Relaxed surfaces of BNi2 (Cmce)

Miller indices refer to the conventional cell with roughly a = 8.8 Å, b = 4.9 Å, c = 4.9 Å. A slab's termination, or an adsorbate's site, needn't be the most stable one. Unless it was free, the lattice is the bulk crystal's, which may come from another functional.

A (311) slab with C added as an adsorbate (16 B, 1 C and 32 Ni atoms), relaxed in RPBE with the first 29 atoms held:
49
Lattice="6.9997 0 0 -1.7414 6.9955 0 0 0 22.4877" pbc="T T F"
Ni -0.009 1.505 5.793
Ni 1.908 4.55 6.015
Ni 5.152 4.428 6.237
B 1.654 2.442 6.349
B 5.344 2.451 6.29
Ni 2.25 0.422 6.529
Ni 4.677 0.44 6.504
B -0.058 5.433 6.879
B 3.498 5.453 6.866
Ni 3.462 2.832 7.038
Ni 0.129 3.419 7.191
Ni 5.229 6.608 7.229
Ni 1.707 5.736 8.047
Ni 5.448 1.966 8.227
Ni 1.611 1.838 8.427
B -0.023 6.809 8.426
B 3.468 6.785 8.408
Ni 4.018 4.72 8.725
Ni -0.612 4.887 8.921
B 3.473 2.782 9.175
B 0.002 2.853 9.239
Ni 3.674 0.795 9.386
Ni 6.834 0.41 9.512
Ni 1.772 3.924 9.634
Ni 5.216 3.046 10.354
Ni 0.154 6.561 10.475
Ni 3.314 6.175 10.601
B -0.014 4.117 10.748
B 3.516 4.188 10.813
Ni 0.625 2.13 11.066
Ni 2.959 2.175 11.182
Ni 5.364 5.215 11.535
B 3.54 0.133 11.59
B 0.108 0.213 11.597
Ni 5.315 1.219 11.845
Ni 1.626 4.861 11.883
Ni -0.515 3.462 12.741
Ni 1.857 0.383 12.808
Ni 3.875 3.654 12.816
B 0.073 1.555 13.056
B 3.528 1.556 13.091
Ni 1.74 2.731 13.48
Ni 2.431 6.639 13.539
Ni 4.908 6.677 13.621
B 5.287 4.697 13.846
B 2.324 4.641 13.921
Ni 0.307 5.253 14.004
Ni 5.263 1.889 14.137
C 3.788 5.159 14.111

A (311) slab with C added as an adsorbate (16 B, 1 C and 32 Ni atoms), relaxed in RPBE with the first 29 atoms held:
49
Lattice="6.9997 0 0 -1.7414 6.9955 0 0 0 22.4877" pbc="T T F"
Ni -0.009 1.505 5.793
Ni 1.908 4.55 6.015
Ni 5.152 4.428 6.237
B 1.654 2.442 6.349
B 5.344 2.451 6.29
Ni 2.25 0.422 6.529
Ni 4.677 0.44 6.504
B -0.058 5.433 6.879
B 3.498 5.453 6.866
Ni 3.462 2.832 7.038
Ni 0.129 3.419 7.191
Ni 5.229 6.608 7.229
Ni 1.707 5.736 8.047
Ni 5.448 1.966 8.227
Ni 1.611 1.838 8.427
B -0.023 6.809 8.426
B 3.468 6.785 8.408
Ni 4.018 4.72 8.725
Ni -0.612 4.887 8.921
B 3.473 2.782 9.175
B 0.002 2.853 9.239
Ni 3.674 0.795 9.386
Ni 6.834 0.41 9.512
Ni 1.772 3.924 9.634
Ni 5.216 3.046 10.354
Ni 0.154 6.561 10.475
Ni 3.314 6.175 10.601
B -0.014 4.117 10.748
B 3.516 4.188 10.813
Ni 0.52 2.115 11.129
Ni 2.953 2.267 11.228
B 6.964 0.114 11.472
B 3.552 0.217 11.533
Ni 5.362 5.097 11.601
Ni 1.528 5.01 11.76
Ni 5.314 1.225 12.049
Ni 1.77 0.541 12.601
Ni -0.087 3.621 12.962
Ni 3.445 4.083 12.995
B 3.512 1.722 13.11
Ni 4.691 6.525 13.497
Ni 2.235 6.599 13.471
B -0.081 1.634 13.555
B 5.286 4.542 13.659
B 1.571 4.597 13.723
Ni 1.821 2.484 14.009
Ni 5.054 2.514 14.068
Ni -0.133 5.735 14.238
C 0.869 0.564 14.263

A (311) slab (16 B and 32 Ni atoms), relaxed in RPBE with the first 29 atoms held:
48
Lattice="6.9997 0 0 -1.7414 6.9955 0 0 0 22.4877" pbc="T T F"
Ni -0.009 1.505 5.793
Ni 1.908 4.55 6.015
Ni 5.152 4.428 6.237
B 1.654 2.442 6.349
B 5.344 2.451 6.29
Ni 2.25 0.422 6.529
Ni 4.677 0.44 6.504
B -0.058 5.433 6.879
B 3.498 5.453 6.866
Ni 3.462 2.832 7.038
Ni 0.129 3.419 7.191
Ni 5.229 6.608 7.229
Ni 1.707 5.736 8.047
Ni 5.448 1.966 8.227
Ni 1.611 1.838 8.427
B -0.023 6.809 8.426
B 3.468 6.785 8.408
Ni 4.018 4.72 8.725
Ni -0.612 4.887 8.921
B 3.473 2.782 9.175
B 0.002 2.853 9.239
Ni 3.674 0.795 9.386
Ni 6.834 0.41 9.512
Ni 1.772 3.924 9.634
Ni 5.216 3.046 10.354
Ni 0.154 6.561 10.475
Ni 3.314 6.175 10.601
B -0.014 4.117 10.748
B 3.516 4.188 10.813
Ni 0.603 2.082 11.067
Ni 2.97 2.248 11.262
B 0.011 0.161 11.562
B 3.52 0.184 11.579
Ni 5.377 5.133 11.562
Ni 1.542 5.001 11.763
Ni 5.281 1.235 11.939
Ni 1.761 0.363 12.76
Ni -0.142 3.551 12.794
Ni 3.531 4.13 12.949
B 0.045 1.537 13.11
B 3.49 1.522 13.124
Ni 2.31 6.532 13.483
Ni 4.74 6.546 13.461
B 5.333 4.526 13.641
B 1.654 4.523 13.701
Ni 1.834 2.545 13.753
Ni 5.086 2.417 13.976
Ni -0.001 5.463 14.192

A (100) slab (12 B and 24 Ni atoms), relaxed in r2SCAN with the first 12 atoms held:
36
Lattice="4.8495 0 0 0 4.8599 0 0 0 26.4252" pbc="T T F"
B 0 0 11.553
B 2.425 2.43 11.553
Ni 1.606 0.83 12.59
Ni 4.031 1.6 12.59
Ni 0.818 3.26 12.59
Ni 3.243 4.03 12.59
B 0 0 13.627
B 2.425 2.43 13.627
Ni 1.025 1.215 14.872
Ni 3.45 1.215 14.872
Ni 1.4 3.645 14.872
Ni 3.824 3.645 14.872
B 2.425 0 7.263
B 0 2.43 7.263
Ni 4.009 0.841 7.935
Ni 1.584 1.589 7.935
Ni 3.266 3.271 7.935
Ni 0.841 4.019 7.935
B 2.425 0 9.138
B 0 2.43 9.138
Ni 1.088 1.19 10.292
Ni 3.513 1.24 10.292
Ni 1.337 3.62 10.292
Ni 3.762 3.67 10.292
B 2.425 0 16.111
B 0 2.43 16.111
Ni 4.031 0.825 17.151
Ni 1.606 1.605 17.151
Ni 3.244 3.255 17.151
Ni 0.819 4.035 17.151
B 2.425 0 18.275
B 0 2.43 18.275
Ni 0.857 0.857 19.274
Ni 3.281 1.573 19.274
Ni 1.568 3.287 19.274
Ni 3.993 4.003 19.274

A (311) slab (20 B and 40 Ni atoms), relaxed in r2SCAN:
60
Lattice="6.8656 0 0 -1.7274 6.8803 0 0 0 24.6331" pbc="T T F"
Ni -0.004 1.47 7.068
Ni 1.844 4.484 7.247
Ni 5.067 4.399 7.479
B 1.626 2.424 7.574
B 5.256 2.439 7.558
Ni 2.228 0.448 7.789
Ni 4.597 0.483 7.801
B -0.055 5.364 8.089
B 3.426 5.39 8.065
Ni 3.4 2.844 8.247
Ni 0.111 3.363 8.423
Ni 5.125 6.531 8.496
Ni 1.676 5.648 9.225
Ni 5.289 2.004 9.506
Ni 1.608 1.875 9.625
B -0.009 6.747 9.664
B 3.42 6.714 9.655
Ni 3.935 4.669 9.906
Ni -0.616 4.833 10.089
B 3.413 2.757 10.349
Ni 3.554 0.747 10.536
B -0.01 2.83 10.457
Ni -0.099 0.542 10.721
Ni 1.702 3.923 10.807
Ni 5.122 3.134 11.593
Ni 3.303 6.123 11.743
Ni 0.137 6.381 11.678
B 3.407 4.156 11.922
B -0.023 4.202 11.975
Ni 0.558 2.211 12.322
Ni 2.897 2.188 12.312
B 0.048 0.244 12.711
B 3.478 0.197 12.658
Ni 5.29 5.157 12.89
Ni 5.199 1.265 13.04
Ni 1.591 4.899 12.955
Ni 1.753 0.476 13.826
Ni 3.554 3.858 13.912
Ni -0.099 3.652 14.097
B 3.464 1.569 14.176
B 0.042 1.643 14.284
Ni 2.344 6.447 14.544
Ni 4.658 6.611 14.727
Ni 1.847 2.524 15.008
B 1.737 4.533 14.969
B 5.173 4.566 14.978
Ni 5.032 2.396 15.127
Ni 0.052 5.632 15.408
Ni 3.468 4.749 16.138
Ni 3.344 1.036 16.211
Ni 0.055 1.555 16.386
B 1.782 5.916 16.544
B 5.167 5.889 16.569
Ni 5.724 3.916 16.832
Ni 1.226 3.951 16.844
B 1.829 1.975 17.06
B 5.065 1.961 17.075
Ni 5.254 0 17.154
Ni -0.116 6.795 17.387
Ni 3.458 2.929 17.565

A (201) slab (16 B and 32 Ni atoms), relaxed in r2SCAN:
48
Lattice="4.8495 0 0 -2.4248 6.6665 0 0 0 26.1507" pbc="T T F"
Ni 0.962 5.972 7.008
Ni 1.177 2.837 7.296
B 2.439 4.568 7.311
B 2.489 1.209 7.396
Ni 3.569 2.945 7.358
Ni -1.473 6.52 7.39
Ni 4.114 1.004 8.608
B 0.039 6.37 8.73
Ni 1.306 4.646 8.938
B 0.022 2.93 8.953
Ni -1.105 4.717 8.954
Ni 1.626 1.514 9.229
Ni 3.262 2.792 10.298
B -0.03 1.46 10.493
B 2.403 4.659 10.644
Ni 0.958 6.463 10.551
Ni -1.464 6.409 10.687
Ni 0.829 3.303 10.847
Ni -0.808 4.535 11.982
Ni 3.83 1.528 12.239
B 2.429 3.244 12.161
Ni 1.406 1.502 12.296
B -0.015 6.429 12.331
Ni 1.612 5.157 12.467
Ni -1.612 6.31 13.683
B 0.015 5.038 13.82
Ni 1.019 3.299 13.855
Ni 3.444 3.272 13.911
B -0.005 1.557 13.99
Ni 3.233 0.265 14.168
Ni 1.595 1.497 15.304
B 0.022 0.142 15.507
Ni 1.464 5.058 15.463
Ni -0.958 5.004 15.6
B 2.455 3.341 15.658
Ni 4.013 2.008 15.853
Ni 0.798 3.287 16.922
Ni 3.529 0.083 17.196
Ni 1.119 0.154 17.213
B 2.402 1.87 17.198
B -0.039 5.097 17.421
Ni 3.161 3.796 17.543
B -0.015 0.232 18.839
Ni 3.705 1.855 18.792
B -0.064 3.591 18.755
Ni 1.473 4.947 18.76
Ni 1.247 1.963 18.855
Ni -0.962 5.494 19.143

A (221) slab (24 B and 48 Ni atoms), relaxed in r2SCAN:
72
Lattice="5.1676 0 0 -2.2755 10.6214 0 0 0 24.8465" pbc="T T F"
B 2.119 1.667 7.246
Ni 2.085 5.99 7.281
Ni -1.222 8.084 7.32
B 2.556 9.406 7.335
Ni 2.62 3.603 7.411
Ni 0.423 2.652 7.528
Ni 3.414 0.136 7.552
Ni -0.739 5.78 7.83
Ni 1.264 8.093 7.84
Ni 0.801 0.239 7.851
B 3.764 2.038 7.916
B 0.862 4.566 7.996
B 2.693 5.013 8.881
B -0.349 7.691 9.032
Ni 4.244 3.753 9.149
Ni 2.198 1.606 9.253
Ni 3.079 9.015 9.323
Ni 0.944 6.121 9.447
Ni 0.259 9.675 9.46
Ni 4.542 1.36 9.686
Ni 1.387 3.668 9.808
Ni 3.27 6.653 9.832
B 1.455 8.038 9.904
B 0.908 0.147 10.031
B 2.644 0.534 10.929
B -0.271 3.276 10.982
Ni 3.144 4.586 11.132
Ni -0.175 7.708 11.109
Ni 1.947 10.007 11.179
Ni 1.002 1.706 11.435
Ni 0.251 5.234 11.47
Ni 3.361 2.214 11.711
Ni 2.126 7.594 11.762
Ni -0.907 9.79 11.784
B 1.537 3.653 11.869
B 3.699 6.324 11.968
B 0.426 6.757 12.879
B 2.588 9.428 12.978
Ni 3.04 0.245 13.135
Ni -0.136 3.291 13.063
Ni 1.999 5.486 13.085
Ni 0.231 0.753 13.411
Ni -1.293 7.846 13.376
Ni 2.178 3.074 13.667
Ni -0.867 5.373 13.738
Ni 0.981 8.495 13.714
B 3.757 1.925 13.918
B -0.771 9.805 13.864
B 0.325 2.312 14.815
B 2.67 5.043 14.942
Ni 0.855 6.428 15.015
Ni 2.738 9.413 15.039
Ni 1.859 1.099 15.16
Ni 3.866 3.406 15.386
Ni 3.181 6.96 15.4
Ni 1.046 4.066 15.523
Ni 4.202 0.854 15.594
Ni -0.119 9.328 15.697
B -0.693 5.39 15.814
B 1.432 8.067 15.965
B 2.636 0.421 16.93
B 3.263 8.515 16.851
Ni 0.432 2.22 16.995
Ni 2.861 4.987 17.006
Ni -0.303 7.3 17.017
Ni 2.986 2.323 17.294
Ni -1.466 10.429 17.318
Ni 1.506 9.478 17.435
B 1.569 3.675 17.511
Ni 0.18 4.996 17.526
B 4.282 0.793 17.601
Ni 2.04 7.091 17.566

A (111) slab (32 B and 64 Ni atoms), relaxed in r2SCAN:
96
Lattice="5.1676 0 0 0.6165 12.9551 0 0 0 26.845" pbc="T T F"
Ni 4.16 0.218 7.139
Ni 3.566 2.543 7.214
Ni 1.429 0.479 7.668
Ni 4.487 6.713 7.765
Ni 0.265 3.961 7.994
Ni 2.597 4.561 8.044
Ni 5.344 11.012 7.972
B 1.829 2.567 8.119
B 3.509 12.123 8.201
B 0.963 5.797 8.312
B 4.889 8.984 8.292
Ni 3.192 10.119 8.292
B 2.691 6.372 8.799
B 1.364 9.716 8.858
B 5.556 12.928 8.907
B 3.872 3.224 9.031
Ni 1.148 7.725 8.991
Ni 3.195 1.16 9.109
Ni 0.328 1.883 9.261
Ni 3.519 8.03 9.444
Ni 1.899 11.741 9.459
Ni 4.231 5.267 9.66
Ni 4.214 11.842 10.15
Ni 2.127 3.176 10.179
Ni 1.476 5.432 10.23
Ni 5.035 9.688 10.235
Ni 2.2 9.651 10.747
Ni 4.391 3.183 10.962
Ni 0.185 0.212 11.08
Ni 2.474 0.863 11.276
Ni 5.496 7.391 11.256
B 0.838 2.106 11.418
Ni 3.208 6.669 11.395
B 2.563 11.821 11.385
B 4.931 5.376 11.501
B 3.777 8.583 11.488
B 4.41 12.441 12.141
B 2.67 2.746 12.163
B 1.528 6.004 12.208
B 5.536 9.224 12.173
Ni 1.021 3.995 12.334
Ni 3.849 10.467 12.318
Ni 1.027 11.073 12.424
Ni 3.331 4.62 12.548
Ni 4.198 1.532 12.768
Ni 1.999 8.24 12.774
Ni 1.341 1.686 13.381
Ni 4.295 8.176 13.447
Ni 2.722 12.458 13.398
Ni 5.06 5.993 13.464
Ni 2.203 6.147 14.077
Ni 5.018 12.394 14.071
Ni 3.069 3.059 14.297
Ni 0.822 9.561 14.421
Ni 0.212 3.684 14.511
Ni 3.168 10.167 14.527
B 4.873 1.675 14.637
B 3.731 4.933 14.682
B 2.607 8.193 14.704
B 1.481 11.41 14.672
B 1.47 2.303 15.344
Ni 3.192 1.01 15.45
B 0.395 5.573 15.427
B 3.24 12.051 15.357
B 4.454 8.813 15.46
Ni 0.905 0.288 15.589
Ni 3.926 6.816 15.569
Ni 1.048 7.467 15.765
Ni 2.01 4.496 15.883
Ni 4.817 10.983 16.098
Ni 4.925 2.247 16.615
Ni 1.982 10.946 16.61
Ni 4.274 4.503 16.666
Ni 2.803 8.792 16.695
Ni 2.169 2.412 17.185
Ni 5.118 8.894 17.386
Ni 3.498 12.604 17.401
Ni 0.905 5.796 17.584
Ni 3.206 6.519 17.736
B 2.528 4.455 17.814
B 1.461 7.706 17.938
Ni 0.701 12.909 17.854
B 3.71 1.307 18.046
B 5.653 10.918 17.987
B 0.27 1.882 18.533
B 3.509 8.511 18.644
Ni 3.825 10.515 18.553
B 2.128 11.65 18.553
B 4.571 5.112 18.726
Ni 3.803 3.118 18.801
Ni 0.968 3.718 18.851
Ni 1.673 9.622 18.873
Ni 1.913 0.966 19.08
Ni 4.972 7.199 19.177
Ni 2.835 5.136 19.631
Ni 2.24 7.461 19.706

A (110) slab (12 B and 24 Ni atoms), relaxed in r2SCAN with the first 14 atoms held:
36
Lattice="4.8599 0 0 0 5.1676 0 0 0 26.4969" pbc="T T F"
Ni 1.215 2.15 10.942
Ni 3.645 1.975 11.273
B 2.43 0.394 11.594
Ni 4.03 4.262 11.83
Ni 1.6 3.893 12.526
B 0 2.593 12.762
Ni 1.215 1.013 13.083
Ni 3.645 0.837 13.414
B 0 4.424 13.735
Ni 3.26 3.125 13.971
Ni 0.83 2.755 14.667
B 2.43 1.455 14.903
Ni 1.215 5.042 15.224
Ni 3.645 4.867 15.555
Ni 3.197 4.344 7.349
Ni 4.17 1.403 7.564
B 2.616 2.508 7.583
Ni 1.628 0.891 8.115
B 4.802 4.839 8.451
Ni 1.301 3.284 8.729
Ni 3.793 3.128 9.227
B 0.109 1.504 9.382
Ni 3.24 0.258 9.678
Ni 0.833 4.999 10.342
B 2.454 3.721 10.62
B 2.406 3.296 15.877
Ni 4.027 2.018 16.155
Ni 1.619 1.592 16.819
B 4.751 0.346 17.115
Ni 1.067 3.889 17.27
Ni 3.559 3.734 17.768
B 0.058 2.178 18.046
Ni 3.232 0.959 18.382
Ni 0.69 0.447 18.933
B 2.243 4.509 18.914
Ni 1.663 2.673 19.147

A (310) slab (16 B and 32 Ni atoms), relaxed in r2SCAN with the first 20 atoms held:
48
Lattice="4.8599 0 0 0 8.5872 0 0 0 23.8697" pbc="T T F"
Ni 1.215 6.877 9.903
Ni 3.645 6.56 10.101
Ni 4.03 1.732 10.437
B 0 8.407 10.412
Ni 1.6 1.064 10.856
B 2.43 2.976 10.88
Ni 1.215 4.823 11.191
Ni 3.645 4.506 11.39
B 2.43 6.353 11.701
Ni 3.26 8.265 11.725
Ni 0.83 7.597 12.144
B 0 0.922 12.169
Ni 1.215 2.769 12.48
Ni 3.645 2.452 12.679
B 0 4.299 12.989
Ni 4.03 6.211 13.014
Ni 1.6 5.543 13.433
B 2.43 7.455 13.457
Ni 1.215 0.715 13.768
Ni 3.645 0.398 13.967
Ni 0.99 7.381 7.119
B 0.456 0.764 7.281
Ni 1.491 2.483 7.497
Ni 3.97 2.107 7.768
Ni 4.103 5.857 7.847
B 0.016 3.91 7.9
Ni 1.574 5.181 8.15
B 2.531 7.027 8.326
Ni 4.116 8.382 8.556
Ni 1.759 0.323 8.653
Ni 3.244 3.917 9.133
B 2.495 2.061 9.184
B 0.067 5.086 9.528
Ni 0.799 3.157 9.636
Ni 3.229 4.118 14.234
B 2.497 2.189 14.341
Ni 0.814 3.358 14.737
B 0.065 5.214 14.686
Ni 4.189 6.953 15.216
Ni 1.686 7.481 15.314
B 0.101 0.248 15.544
Ni 4.004 2.094 15.72
Ni 1.674 1.418 16.023
B 2.446 3.365 15.97
Ni 1.54 5.168 16.102
Ni 3.921 4.792 16.373
B 2.886 6.511 16.589
Ni 3.42 8.481 16.75

A (401) slab (20 B and 40 Ni atoms), relaxed in r2SCAN with the first 24 atoms held:
60
Lattice="4.8495 0 0 -2.4248 10.7377 0 0 0 24.0484" pbc="T T F"
Ni 0.818 7.35 10.088
Ni 1.4 2.33 10.252
Ni 3.824 2.33 10.252
Ni -1.606 8.047 10.415
B 2.425 6.158 10.674
B 0 0.701 10.862
Ni 1.606 9.55 11.121
Ni 1.025 4.529 11.284
Ni 3.45 4.529 11.284
Ni -0.818 10.247 11.448
B 0 8.358 11.707
B 2.425 2.9 11.895
Ni 3.243 1.011 12.153
Ni -1.025 6.729 12.317
Ni 1.4 6.729 12.317
Ni 0.818 1.709 12.481
B 2.425 10.557 12.739
B 0 5.1 12.928
Ni 4.031 3.211 13.186
Ni -1.4 8.928 13.35
Ni 1.025 8.928 13.35
Ni 1.606 3.908 13.514
B 2.425 2.019 13.772
B 2.425 7.3 13.96
Ni 1.894 0.469 7.278
Ni 3.249 6.026 7.277
B -2.157 10.121 7.472
Ni 4.277 1.162 7.594
Ni 0.726 6.715 7.583
B 0.071 4.866 7.863
Ni 0.945 2.977 7.959
Ni -1.008 8.517 8.068
Ni 3.405 3.627 8.202
Ni 1.445 8.92 8.341
B 2.537 1.854 8.541
B 2.407 7.094 8.713
Ni 1.703 5.089 9.053
Ni -1.603 10.634 9.282
Ni 3.197 0.238 9.466
Ni -0.781 5.842 9.457
B 0.065 3.908 9.572
B -0.057 9.204 9.804
Ni 3.198 5.431 14.143
Ni 1.361 0.4 14.338
Ni 3.792 0.413 14.326
Ni 0.7 6.206 14.502
B 0 4.208 14.837
B -0.079 9.514 14.93
Ni 1.226 2.497 15.479
Ni 3.678 2.537 15.51
Ni -0.994 7.578 15.503
B 2.304 6.371 15.739
Ni 1.429 8.252 15.73
B 0.022 0.951 15.918
Ni -1.769 9.852 16.191
Ni 1.229 4.808 16.319
Ni 3.69 4.932 16.354
Ni 0.65 10.703 16.467
B 2.479 3.464 16.648
B -0.137 8.944 16.643

A (001) slab (20 B and 40 Ni atoms), relaxed in r2SCAN with the first 24 atoms held:
60
Lattice="4.8599 0 0 0 9.1267 0 0 0 26.1038" pbc="T T F"
Ni 3.645 2.282 10.814
Ni 3.645 6.845 10.814
Ni 1.6 0 11.021
Ni 0.83 4.563 11.021
B 0 1.037 11.84
B 2.43 3.527 11.84
B 2.43 5.6 11.84
B 0 8.09 11.84
Ni 3.26 0 12.658
Ni 4.03 4.563 12.658
Ni 1.215 2.282 12.865
Ni 1.215 6.845 12.865
Ni 3.645 2.282 13.239
Ni 3.645 6.845 13.239
Ni 0.83 0 13.446
Ni 1.6 4.563 13.446
B 2.43 1.037 14.264
B 0 3.527 14.264
B 0 5.6 14.264
B 2.43 8.09 14.264
Ni 4.03 0 15.083
Ni 3.26 4.563 15.083
Ni 1.215 2.282 15.289
Ni 1.215 6.845 15.289
B 4.532 1.074 7.479
B 2.758 5.637 7.479
Ni 4.249 4.525 7.786
Ni 3.04 9.089 7.786
Ni 1.031 2.178 8.114
Ni 1.399 6.741 8.114
Ni 3.442 2.336 8.43
Ni 3.848 6.899 8.43
Ni 1.723 4.383 8.515
Ni 0.707 8.946 8.515
B 2.251 0.956 9.319
B 0.179 5.519 9.319
B 4.857 3.454 9.414
B 2.432 8.018 9.414
Ni 3.292 4.56 10.213
Ni 3.998 9.124 10.213
Ni 1.246 2.29 10.485
Ni 1.184 6.853 10.485
Ni 3.614 2.274 15.619
Ni 3.675 6.837 15.619
Ni 1.568 0.003 15.891
Ni 0.862 4.566 15.891
B 0.002 1.109 16.69
B 2.427 5.673 16.69
B 2.609 3.608 16.785
B 4.681 8.171 16.785
Ni 3.137 0.18 17.589
Ni 4.153 4.744 17.589
Ni 1.418 2.227 17.673
Ni 1.012 6.791 17.673
Ni 3.829 2.386 17.989
Ni 3.46 6.949 17.989
Ni 0.611 0.038 18.318
Ni 1.819 4.601 18.318
B 0.328 3.489 18.625
B 2.102 8.053 18.625
